Relaxed structures from a DFT study of ZrCl4 adsorbed on Ru(0001), with a quarter layer of O in hcp hollows (2×2)

They can include metastable forms and reference structures, such as a clean host or a free molecule. Learned potentials proposed many of the starting structures, and made any amorphous part.

A slab (Cl4O4Ru64Zr), relaxed in r2SCAN+rVV10 with the first 32 atoms held:
73
Lattice="10.788 0 0 -5.394 9.3427 0 0 0 28" pbc="T T F"
Ru 0 1.557 5
Ru 2.697 1.557 5
Ru 5.394 1.557 5
Ru 8.091 1.557 5
Ru -1.349 3.893 5
Ru 1.349 3.893 5
Ru 4.045 3.893 5
Ru 6.743 3.893 5
Ru -2.697 6.229 5
Ru 0 6.229 5
Ru 2.697 6.229 5
Ru 5.394 6.229 5
Ru -4.045 8.564 5
Ru -1.349 8.564 5
Ru 1.349 8.564 5
Ru 4.045 8.564 5
Ru 1.349 0.779 7.126
Ru 4.045 0.779 7.126
Ru 6.743 0.779 7.126
Ru 9.44 0.779 7.126
Ru 0 3.114 7.126
Ru 2.697 3.114 7.126
Ru 5.394 3.114 7.126
Ru 8.091 3.114 7.126
Ru -1.349 5.45 7.126
Ru 1.349 5.45 7.126
Ru 4.045 5.45 7.126
Ru 6.743 5.45 7.126
Ru -2.697 7.786 7.126
Ru 0 7.786 7.126
Ru 2.697 7.786 7.126
Ru 5.394 7.786 7.126
Ru 0.004 1.56 9.234
Ru 5.402 1.555 9.214
Ru 1.327 3.891 9.246
Ru -2.689 6.221 9.235
Ru -0.007 6.208 9.248
Ru 2.711 6.231 9.193
Ru 2.704 1.538 9.281
Ru 8.095 1.528 9.279
Ru -1.326 3.9 9.28
Ru 4.069 3.9 9.263
Ru 6.719 3.906 9.276
Ru 5.407 6.201 9.255
Ru -4.019 8.575 9.27
Ru -1.36 8.576 9.279
Ru 1.37 8.574 9.264
Ru 4.028 8.583 9.254
Ru 1.346 5.446 11.245
Ru 2.695 3.139 11.32
Ru 8.07 3.103 11.274
Ru 4.115 5.418 11.339
Ru 0.02 7.77 11.319
Ru 5.382 7.777 11.259
Ru -2.709 7.888 11.347
Ru 2.706 7.854 11.335
Ru 1.439 0.71 11.351
Ru 3.974 0.735 11.355
Ru 6.829 0.728 11.357
Ru 9.354 0.716 11.351
Ru -0.016 3.175 11.382
Ru 5.394 3.208 11.354
Ru -1.295 5.404 11.38
Ru 6.643 5.407 11.353
O 0.006 1.479 12.462
O 5.41 1.562 12.474
O -2.756 6.261 12.463
O 2.702 6.224 12.7
Cl -0.815 4.187 13.739
Cl 2.626 3.244 13.793
Cl 0.075 7.649 13.792
Zr 1.351 5.446 13.98
Cl 2.143 5.911 16.148

A slab (Cl4O4Ru64Zr), relaxed in r2SCAN+rVV10 with the first 32 atoms held:
73
Lattice="10.788 0 0 -5.394 9.3427 0 0 0 28" pbc="T T F"
Ru 0 1.557 5
Ru 2.697 1.557 5
Ru 5.394 1.557 5
Ru 8.091 1.557 5
Ru -1.349 3.893 5
Ru 1.349 3.893 5
Ru 4.045 3.893 5
Ru 6.743 3.893 5
Ru -2.697 6.229 5
Ru 0 6.229 5
Ru 2.697 6.229 5
Ru 5.394 6.229 5
Ru -4.045 8.564 5
Ru -1.349 8.564 5
Ru 1.349 8.564 5
Ru 4.045 8.564 5
Ru 1.349 0.779 7.126
Ru 4.045 0.779 7.126
Ru 6.743 0.779 7.126
Ru 9.44 0.779 7.126
Ru 0 3.114 7.126
Ru 2.697 3.114 7.126
Ru 5.394 3.114 7.126
Ru 8.091 3.114 7.126
Ru -1.349 5.45 7.126
Ru 1.349 5.45 7.126
Ru 4.045 5.45 7.126
Ru 6.743 5.45 7.126
Ru -2.697 7.786 7.126
Ru 0 7.786 7.126
Ru 2.697 7.786 7.126
Ru 5.394 7.786 7.126
Ru 2.714 1.54 9.247
Ru -0.004 1.56 9.196
Ru 5.396 1.551 9.236
Ru -2.69 6.23 9.236
Ru 2.702 6.226 9.215
Ru -4.021 8.558 9.247
Ru 8.089 1.529 9.258
Ru -1.325 3.909 9.258
Ru 1.333 3.905 9.262
Ru 4.061 3.902 9.281
Ru 6.722 3.905 9.268
Ru 0.006 6.2 9.278
Ru 5.394 6.211 9.28
Ru -1.369 8.576 9.277
Ru 1.377 8.574 9.278
Ru 4.027 8.572 9.262
Ru 1.362 0.771 11.246
Ru 9.379 0.75 11.336
Ru 2.68 3.098 11.32
Ru 8.104 3.107 11.26
Ru -0.006 3.182 11.336
Ru 5.409 3.219 11.347
Ru 6.66 5.385 11.347
Ru 0.018 7.776 11.274
Ru 5.399 7.809 11.32
Ru 3.998 0.737 11.381
Ru 6.849 0.729 11.355
Ru -1.252 5.383 11.355
Ru 1.271 5.406 11.355
Ru 4.125 5.404 11.357
Ru -2.685 7.848 11.382
Ru 2.696 7.875 11.355
O 5.463 1.591 12.461
O -2.691 6.152 12.461
O 2.695 6.23 12.477
O 0.005 1.554 12.702
Cl -1.869 8.864 13.73
Cl 2.624 2.979 13.793
Cl 5.474 7.915 13.794
Zr 1.354 0.775 13.981
Cl 0.562 1.234 16.15

A slab (Cl4O4Ru64Zr), relaxed in r2SCAN+rVV10 with the first 32 atoms held:
73
Lattice="10.788 0 0 -5.394 9.3427 0 0 0 28" pbc="T T F"
Ru 0 1.557 5
Ru 2.697 1.557 5
Ru 5.394 1.557 5
Ru 8.091 1.557 5
Ru -1.349 3.893 5
Ru 1.349 3.893 5
Ru 4.045 3.893 5
Ru 6.743 3.893 5
Ru -2.697 6.229 5
Ru 0 6.229 5
Ru 2.697 6.229 5
Ru 5.394 6.229 5
Ru -4.045 8.564 5
Ru -1.349 8.564 5
Ru 1.349 8.564 5
Ru 4.045 8.564 5
Ru 1.349 0.779 7.126
Ru 4.045 0.779 7.126
Ru 6.743 0.779 7.126
Ru 9.44 0.779 7.126
Ru 0 3.114 7.126
Ru 2.697 3.114 7.126
Ru 5.394 3.114 7.126
Ru 8.091 3.114 7.126
Ru -1.349 5.45 7.126
Ru 1.349 5.45 7.126
Ru 4.045 5.45 7.126
Ru 6.743 5.45 7.126
Ru -2.697 7.786 7.126
Ru 0 7.786 7.126
Ru 2.697 7.786 7.126
Ru 5.394 7.786 7.126
Ru 5.398 1.544 9.214
Ru 0.004 1.565 9.241
Ru -1.347 3.899 9.242
Ru 1.352 3.902 9.238
Ru -2.693 6.226 9.236
Ru 2.705 6.226 9.236
Ru -4.016 8.557 9.236
Ru 4.023 8.562 9.236
Ru 2.711 1.544 9.26
Ru 8.088 1.545 9.261
Ru 4.062 3.894 9.297
Ru 6.733 3.893 9.296
Ru 0.005 6.208 9.267
Ru 5.396 6.202 9.295
Ru -1.371 8.58 9.267
Ru 1.377 8.577 9.272
Ru 1.357 0.727 11.297
Ru 3.96 0.709 11.349
Ru 9.442 0.73 11.296
Ru 2.666 3.058 11.329
Ru 8.126 3.061 11.332
Ru 0.002 3.183 11.282
Ru -1.313 5.44 11.342
Ru 1.319 5.444 11.339
Ru 0 7.809 11.267
Ru 5.398 7.825 11.272
Ru -2.685 7.861 11.343
Ru 2.686 7.861 11.344
Ru 6.833 0.707 11.35
Ru 5.397 3.185 11.362
Ru 4.141 5.396 11.377
Ru 6.655 5.399 11.372
O 5.398 1.523 12.464
O -2.751 6.254 12.492
O 2.759 6.251 12.489
O 0.002 0.175 12.949
Cl 0.004 4.656 13.353
Zr 0.001 1.906 13.825
Cl 2.471 2.607 13.773
Cl 8.32 2.611 13.774
Cl 0.002 1.571 16.158

A slab (Cl4O4Ru64Zr), relaxed in r2SCAN+rVV10 with the first 32 atoms held:
73
Lattice="10.788 0 0 -5.394 9.3427 0 0 0 28" pbc="T T F"
Ru 0 1.557 5
Ru 2.697 1.557 5
Ru 5.394 1.557 5
Ru 8.091 1.557 5
Ru -1.349 3.893 5
Ru 1.349 3.893 5
Ru 4.045 3.893 5
Ru 6.743 3.893 5
Ru -2.697 6.229 5
Ru 0 6.229 5
Ru 2.697 6.229 5
Ru 5.394 6.229 5
Ru -4.045 8.564 5
Ru -1.349 8.564 5
Ru 1.349 8.564 5
Ru 4.045 8.564 5
Ru 1.349 0.779 7.126
Ru 4.045 0.779 7.126
Ru 6.743 0.779 7.126
Ru 9.44 0.779 7.126
Ru 0 3.114 7.126
Ru 2.697 3.114 7.126
Ru 5.394 3.114 7.126
Ru 8.091 3.114 7.126
Ru -1.349 5.45 7.126
Ru 1.349 5.45 7.126
Ru 4.045 5.45 7.126
Ru 6.743 5.45 7.126
Ru -2.697 7.786 7.126
Ru 0 7.786 7.126
Ru 2.697 7.786 7.126
Ru 5.394 7.786 7.126
Ru 0.007 1.545 9.228
Ru 5.396 1.555 9.234
Ru -1.321 3.909 9.231
Ru -2.691 6.227 9.236
Ru 2.701 6.224 9.214
Ru 2.702 1.54 9.281
Ru 8.096 1.523 9.252
Ru 1.328 3.899 9.263
Ru 4.064 3.905 9.269
Ru 6.717 3.906 9.258
Ru 0.005 6.2 9.262
Ru 5.397 6.203 9.271
Ru -4.017 8.567 9.264
Ru -1.37 8.578 9.27
Ru 1.376 8.576 9.266
Ru 4.021 8.573 9.258
Ru 8.106 3.109 11.245
Ru -0.02 3.183 11.32
Ru 5.415 3.212 11.341
Ru -1.259 5.398 11.347
Ru 1.277 5.426 11.349
Ru 6.662 5.395 11.349
Ru 0.024 7.773 11.263
Ru 5.374 7.788 11.262
Ru 1.383 0.747 11.377
Ru 4.004 0.743 11.366
Ru 6.841 0.729 11.35
Ru 9.358 0.735 11.355
Ru 2.704 3.139 11.352
Ru 4.14 5.418 11.352
Ru -2.699 7.833 11.364
Ru 2.7 7.878 11.355
O 5.465 1.579 12.465
O -2.691 6.157 12.47
O 2.701 6.248 12.485
O -0.082 1.594 12.664
Cl -2.657 9.269 13.341
Cl 3.106 3.334 13.827
Zr 0.72 2.948 13.988
Cl -0.359 4.867 14.817
Cl 0.492 1.42 15.764

A slab (Cl4O4Ru64Zr), relaxed in rev-vdW-DF2 with the first 32 atoms held:
73
Lattice="10.8452 0 0 -5.4226 9.3922 0 0 0 28.1484" pbc="T T F"
Ru 0 1.565 5.027
Ru 2.711 1.565 5.027
Ru 5.423 1.565 5.027
Ru 8.134 1.565 5.027
Ru -1.356 3.914 5.027
Ru 1.356 3.914 5.027
Ru 4.066 3.914 5.027
Ru 6.779 3.914 5.027
Ru -2.711 6.262 5.027
Ru 0 6.262 5.027
Ru 2.711 6.262 5.027
Ru 5.423 6.262 5.027
Ru -4.066 8.609 5.027
Ru -1.356 8.609 5.027
Ru 1.356 8.609 5.027
Ru 4.066 8.609 5.027
Ru 1.356 0.783 7.164
Ru 4.066 0.783 7.164
Ru 6.779 0.783 7.164
Ru 9.49 0.783 7.164
Ru 0 3.131 7.164
Ru 2.711 3.131 7.164
Ru 5.423 3.131 7.164
Ru 8.134 3.131 7.164
Ru -1.356 5.479 7.164
Ru 1.356 5.479 7.164
Ru 4.066 5.479 7.164
Ru 6.779 5.479 7.164
Ru -2.711 7.827 7.164
Ru 0 7.827 7.164
Ru 2.711 7.827 7.164
Ru 5.423 7.827 7.164
Ru 2.726 6.264 9.243
Ru 2.718 1.549 9.33
Ru 8.137 1.538 9.324
Ru 0.003 1.569 9.284
Ru 5.43 1.563 9.264
Ru -1.335 3.921 9.328
Ru 1.335 3.911 9.294
Ru 4.088 3.92 9.31
Ru 6.756 3.925 9.321
Ru -0.008 6.243 9.296
Ru 5.434 6.237 9.303
Ru -2.703 6.254 9.286
Ru -4.042 8.62 9.318
Ru -1.365 8.621 9.328
Ru 1.375 8.619 9.312
Ru 4.051 8.627 9.302
Ru 8.111 3.118 11.335
Ru 1.357 5.478 11.303
Ru 5.411 7.819 11.321
Ru 1.444 0.715 11.411
Ru 3.997 0.741 11.414
Ru 6.864 0.735 11.416
Ru 9.406 0.723 11.411
Ru -0.018 3.188 11.442
Ru 2.708 3.156 11.385
Ru 5.423 3.222 11.413
Ru -1.305 5.433 11.439
Ru 6.682 5.438 11.413
Ru 4.133 5.451 11.396
Ru 0.019 7.81 11.384
Ru -2.724 7.928 11.408
Ru 2.721 7.889 11.392
O 0.008 1.485 12.533
O 5.438 1.569 12.542
O -2.771 6.296 12.533
O 2.722 6.26 12.767
Cl -0.802 4.221 13.794
Cl 2.633 3.269 13.857
Cl 0.079 7.682 13.856
Zr 1.363 5.479 14.052
Cl 2.145 5.938 16.229

A slab (Cl4O4Ru64Zr), relaxed in vdW-DF2 with the first 32 atoms held:
73
Lattice="11.1785 0 0 -5.5893 9.6809 0 0 0 29.0136" pbc="T T F"
Ru 0 1.613 5.181
Ru 2.795 1.613 5.181
Ru 5.589 1.613 5.181
Ru 8.384 1.613 5.181
Ru -1.398 4.034 5.181
Ru 1.398 4.034 5.181
Ru 4.191 4.034 5.181
Ru 6.987 4.034 5.181
Ru -2.795 6.455 5.181
Ru 0 6.455 5.181
Ru 2.795 6.455 5.181
Ru 5.589 6.455 5.181
Ru -4.191 8.874 5.181
Ru -1.398 8.874 5.181
Ru 1.398 8.874 5.181
Ru 4.191 8.874 5.181
Ru 1.398 0.807 7.384
Ru 4.191 0.807 7.384
Ru 6.987 0.807 7.384
Ru 9.782 0.807 7.384
Ru 0 3.227 7.384
Ru 2.795 3.227 7.384
Ru 5.589 3.227 7.384
Ru 8.384 3.227 7.384
Ru -1.398 5.647 7.384
Ru 1.398 5.647 7.384
Ru 4.191 5.647 7.384
Ru 6.987 5.647 7.384
Ru -2.795 8.068 7.384
Ru 0 8.068 7.384
Ru 2.795 8.068 7.384
Ru 5.589 8.068 7.384
Ru 0.005 1.609 9.542
Ru 5.594 1.61 9.544
Ru -2.791 6.451 9.543
Ru 2.807 6.456 9.534
Ru 2.799 1.591 9.626
Ru 8.387 1.58 9.615
Ru -1.375 4.044 9.608
Ru 1.374 4.038 9.587
Ru 4.215 4.043 9.603
Ru 6.958 4.049 9.609
Ru -0.004 6.429 9.591
Ru 5.597 6.425 9.6
Ru -4.164 8.888 9.617
Ru -1.414 8.888 9.622
Ru 1.42 8.884 9.604
Ru 4.17 8.891 9.596
Ru 8.379 3.225 11.676
Ru 2.792 3.259 11.724
Ru 1.327 5.604 11.687
Ru 0.025 8.05 11.724
Ru 5.577 8.06 11.67
Ru 1.49 0.741 11.777
Ru 9.69 0.745 11.776
Ru 4.105 0.755 11.773
Ru 7.095 0.753 11.772
Ru -0.016 3.321 11.76
Ru 5.596 3.339 11.769
Ru -1.313 5.581 11.763
Ru 4.286 5.61 11.763
Ru 6.885 5.6 11.777
Ru -2.805 8.168 11.771
Ru 2.81 8.156 11.757
O -0.009 1.608 12.876
O 5.609 1.619 12.868
O -2.797 6.436 12.874
O 2.75 6.421 13.091
Cl 2.798 3.484 14.313
Cl 0.226 7.943 14.313
Zr 1.595 5.762 14.735
Cl -0.406 4.607 15.423
Cl 2.856 6.491 16.607
